Relaxed surfaces of GaZn2NO2 (Cmc21)

Miller indices refer to the conventional cell with roughly a = 3.2 Å, b = 16.8 Å, c = 5.2 Å. A slab's termination, or an adsorbate's site, needn't be the most stable one. Unless it was free, the lattice is the bulk crystal's, which may come from another functional.

A (010) slab (4 Ga, 4 N, 8 O and 8 Zn atoms), relaxed in r2SCAN:
24
Lattice="3.2042 0 0 0 5.2086 0 0 0 28.8895" pbc="T T F"
O 0 3.183 6.974
Zn 0 4.995 7.296
Zn 1.602 2.638 7.906
O 1.602 0.614 8
N 1.602 3.321 9.845
Ga 1.602 0.025 9.888
Ga 0 2.647 10.649
N 0 0.725 10.663
Zn 0 0.036 12.529
O 0 3.218 12.508
O 1.602 0.608 13.547
Zn 1.602 2.589 13.494
O 1.602 3.212 15.343
Zn 1.602 5.193 15.396
O 0 0.614 16.381
Zn 0 2.64 16.36
Ga 0 0.043 18.241
N 0 3.329 18.227
N 1.602 0.717 19.045
Ga 1.602 2.629 19.002
O 1.602 3.218 20.89
Zn 1.602 0.034 20.983
Zn 0 2.391 21.594
O 0 0.578 21.915

A (130) slab (8 Ga, 8 N, 16 O and 16 Zn atoms), relaxed in r2SCAN:
48
Lattice="5.2086 0 0 0 9.6602 0 0 0 23.2735" pbc="T T F"
O 0.577 0.028 7.035
N 0.697 6.376 6.96
O 0.623 3.274 7.077
Zn 2.484 3.283 7.323
Ga 2.456 6.385 7.31
Zn 2.398 9.652 7.317
Zn 0.029 7.994 7.729
Zn 5.183 1.638 7.833
O 3.21 1.6 7.92
Ga 0.057 4.869 7.88
O 3.226 8 7.881
N 3.349 4.884 7.985
N 0.728 4.777 9.744
O 0.619 1.677 9.806
Ga 2.64 4.794 9.825
O 0.609 8.081 9.771
Zn 2.565 8.05 9.847
Zn 2.632 1.677 9.875
Zn 0.057 6.402 10.633
Zn 5.203 0.019 10.666
Ga 0.054 3.274 10.709
O 3.229 6.399 10.692
O 3.22 9.652 10.706
N 3.342 3.289 10.758
N 0.738 3.183 12.515
O 0.624 0.072 12.582
Zn 2.661 0.07 12.641
Ga 2.659 3.198 12.564
O 0.616 6.48 12.567
Zn 2.599 6.453 12.607
Ga 0.036 1.677 13.448
Zn 0.028 4.795 13.399
Zn 5.17 8.082 13.426
N 3.332 1.695 13.529
O 3.224 4.795 13.468
O 3.213 8.051 13.503
N 0.745 1.588 15.289
Ga 2.661 1.603 15.393
Zn 2.579 4.834 15.441
O 0.605 4.872 15.353
O 0.622 8.132 15.392
Zn 2.633 8.138 15.545
Ga 5.06 0.087 15.963
Zn 5.088 3.189 15.95
Zn 5.002 6.48 15.957
O 3.227 3.198 16.196
O 3.181 6.444 16.238
N 3.301 0.096 16.314

A (110) slab (8 Ga, 8 N, 16 O and 16 Zn atoms), relaxed in r2SCAN:
48
Lattice="5.2086 0 0 0 8.5315 0 0 0 25.8038" pbc="T T F"
O 0.626 2.54 6.949
Zn 2.505 2.701 7.135
N 3.316 4.398 7.303
Ga 5.084 4.097 7.553
O 0.604 7.945 8.06
Zn 5.183 1.189 8.208
O 3.204 1.235 8.267
Zn 2.445 8.024 8.293
Ga 2.648 4.878 9.014
N 0.732 4.836 9.063
Zn 0.027 6.662 9.366
O 3.218 6.672 9.426
O 0.606 1.921 10.063
Zn 2.636 1.948 10.095
Ga 0.039 3.716 10.49
N 3.326 3.766 10.468
O 0.6 7.334 11.188
Zn 2.574 7.308 11.22
O 3.206 0.61 11.446
Zn 5.194 0.635 11.432
N 0.725 4.212 12.204
Ga 2.644 4.235 12.197
Zn 0.038 6.036 12.57
O 3.216 6.04 12.585
O 0.611 1.288 13.219
Zn 2.642 1.292 13.234
Ga 0.04 3.093 13.607
N 3.33 3.116 13.6
O 0.602 6.718 14.357
Zn 2.59 6.693 14.372
Zn 5.179 0.02 14.584
O 3.205 8.525 14.616
N 0.721 3.562 15.336
Ga 2.643 3.612 15.314
Zn 0.032 5.38 15.709
O 3.211 5.407 15.74
O 0.613 0.656 16.378
Zn 2.631 0.666 16.438
N 3.336 2.492 16.741
Ga 0.044 2.45 16.79
O 0.6 6.093 17.536
Zn 5.049 7.836 17.511
Zn 2.579 6.139 17.595
O 3.208 7.915 17.744
Ga 2.48 3.231 18.251
N 0.711 2.93 18.501
Zn 5.109 4.627 18.669
O 3.23 4.788 18.855

A (190) slab (14 Ga, 14 N, 28 O and 28 Zn atoms), relaxed in r2SCAN:
84
Lattice="5.2086 0 0 0 16.677 0 0 0 23.7209" pbc="T T F"
N 0.717 12.046 6.943
O 0.612 0.993 7.037
O 3.197 4.564 6.975
O 3.21 15.729 6.978
O 0.645 6.493 7.115
N 3.363 10.2 7.114
Zn 2.448 0.749 7.237
Zn 5.024 4.805 7.224
Ga 2.488 11.806 7.226
Zn 5.036 15.978 7.231
Zn 2.527 6.307 7.296
Ga 5.174 10.395 7.297
Zn 0.028 13 8.497
O 3.215 1.844 8.631
Zn 5.188 1.903 8.614
Ga 0.045 7.434 8.645
N 0.734 9.22 8.581
Ga 2.65 9.195 8.557
O 3.218 12.949 8.561
Zn 2.574 14.819 8.565
O 0.6 14.875 8.642
Zn 2.64 3.731 8.662
O 0.612 3.767 8.693
N 3.333 7.418 8.69
N 0.719 6.477 10.199
Ga 2.64 6.468 10.232
O 3.215 10.146 10.192
Zn 0.039 10.173 10.207
Zn 2.58 12.034 10.245
O 0.6 12.083 10.241
O 3.201 15.732 10.214
O 0.609 0.982 10.3
Zn 2.64 0.96 10.323
Ga 0.037 4.682 10.311
N 3.323 4.672 10.307
Zn 5.179 15.777 10.272
N 0.723 3.692 11.801
Ga 2.643 3.696 11.817
Zn 0.043 7.405 11.811
O 3.219 7.401 11.811
O 3.212 12.964 11.829
Ga 0.039 1.9 11.904
N 3.327 1.904 11.92
O 0.608 9.309 11.892
Zn 2.592 9.29 11.867
Zn 5.196 12.983 11.854
O 0.615 14.872 11.91
Zn 2.647 14.868 11.91
N 0.719 0.924 13.414
Ga 2.641 0.914 13.41
Zn 0.036 4.636 13.398
O 3.213 4.614 13.421
Zn 2.575 6.496 13.449
O 0.597 6.54 13.507
O 3.204 10.189 13.48
Zn 5.184 10.239 13.476
O 0.611 12.126 13.529
Zn 2.643 12.1 13.514
Ga 0.036 15.805 13.489
N 3.323 15.796 13.522
O 3.217 1.829 15.028
N 0.729 14.855 15.03
Zn 0.035 1.865 15.059
Zn 2.584 3.693 15.107
O 0.61 3.752 15.09
O 3.204 7.398 15.079
N 3.338 13.053 15.14
Ga 2.649 14.838 15.076
Zn 5.178 7.454 15.156
O 0.614 9.324 15.16
Zn 2.632 9.273 15.224
Ga 0.046 13.078 15.164
Ga 2.57 11.877 16.424
Zn 5.131 15.966 16.425
Zn 2.42 0.791 16.497
Zn 5.053 4.847 16.484
Zn 2.431 6.295 16.49
Ga 5.093 10.466 16.495
N 0.758 12.073 16.607
O 3.249 15.779 16.606
O 0.592 1.032 16.746
O 3.217 4.603 16.684
O 0.606 6.543 16.743
N 3.321 10.226 16.778
